Relaxed surfaces of SbLiNi2 (Fm-3m)

Miller indices refer to the conventional cell with roughly a = 5.9 Å. A slab's termination, or an adsorbate's site, needn't be the most stable one. Unless it was free, the lattice is the bulk crystal's, which may come from another functional.

A (110) slab (4 Li, 8 Ni and 4 Sb atoms), relaxed in RPBE:
16
Lattice="4.2807 0 0 0 6.0539 0 0 0 20.7011" pbc="T T F"
Sb 0 0 6.833
Li 0 3.027 6.907
Ni 2.14 1.267 7.474
Ni 2.14 4.787 7.474
Ni 0 1.432 9.071
Ni 0 4.622 9.071
Sb 2.14 3.027 9.299
Li 2.14 0 9.576
Li 0 3.027 11.126
Sb 0 0 11.402
Ni 2.14 1.595 11.63
Ni 2.14 4.459 11.63
Ni 0 1.76 13.227
Ni 0 4.294 13.227
Li 2.14 0 13.794
Sb 2.14 3.027 13.868

A (110) slab with H added as an adsorbate (1 H, 8 Li, 16 Ni and 8 Sb atoms), relaxed in RPBE with the first 16 atoms held:
33
Lattice="4.2807 6.0539 0 -4.2807 6.0539 0 0 0 20.7011" pbc="T T F"
Sb 0 0 5.583
Sb 0 6.054 5.583
Li 0 3.027 5.657
Li 0 9.081 5.657
Ni -2.14 4.787 6.224
Ni 2.14 4.787 6.224
Ni -2.14 7.321 6.224
Ni 2.14 7.321 6.224
Ni 0 1.432 7.821
Ni 0 4.622 7.821
Ni 0 7.486 7.821
Ni 0 10.676 7.821
Sb -2.14 3.027 8.049
Sb 2.14 3.027 8.049
Li -2.14 6.054 8.326
Li 2.14 6.054 8.326
Li 0 2.93 9.904
Li 0 9.178 9.904
Sb 0 0 10.086
Sb 0 6.054 10.225
Ni -2.124 4.468 10.368
Ni 2.124 4.468 10.368
Ni -2.124 7.639 10.368
Ni 2.124 7.639 10.368
Ni 0 4.132 11.922
Ni 0 7.976 11.922
Ni 0 1.468 12.194
Ni 0 10.64 12.194
Sb -2.14 3.027 12.588
Sb 2.14 3.027 12.588
Li -2.068 6.054 12.624
Li 2.068 6.054 12.624
H 0 0 13.043

A (110) slab (8 Li, 16 Ni and 8 Sb atoms), relaxed in RPBE with the first 16 atoms held:
32
Lattice="4.2807 6.0539 0 -4.2807 6.0539 0 0 0 20.7011" pbc="T T F"
Sb 0 0 5.583
Sb 0 6.054 5.583
Li 0 3.027 5.657
Li 0 9.081 5.657
Ni -2.14 4.787 6.224
Ni 2.14 4.787 6.224
Ni -2.14 7.321 6.224
Ni 2.14 7.321 6.224
Ni 0 1.432 7.821
Ni 0 4.622 7.821
Ni 0 7.486 7.821
Ni 0 10.676 7.821
Sb -2.14 3.027 8.049
Sb 2.14 3.027 8.049
Li -2.14 6.054 8.326
Li 2.14 6.054 8.326
Li 0 3.019 9.876
Li 0 9.089 9.876
Sb 0 0 10.149
Sb 0 6.054 10.161
Ni -2.14 4.458 10.38
Ni 2.14 4.458 10.38
Ni -2.14 7.649 10.38
Ni 2.14 7.649 10.38
Ni 0 1.744 11.983
Ni 0 4.271 11.965
Ni 0 7.837 11.965
Ni 0 10.364 11.983
Li -2.117 6.054 12.547
Li 2.117 6.054 12.547
Sb -2.14 3.027 12.623
Sb 2.14 3.027 12.623
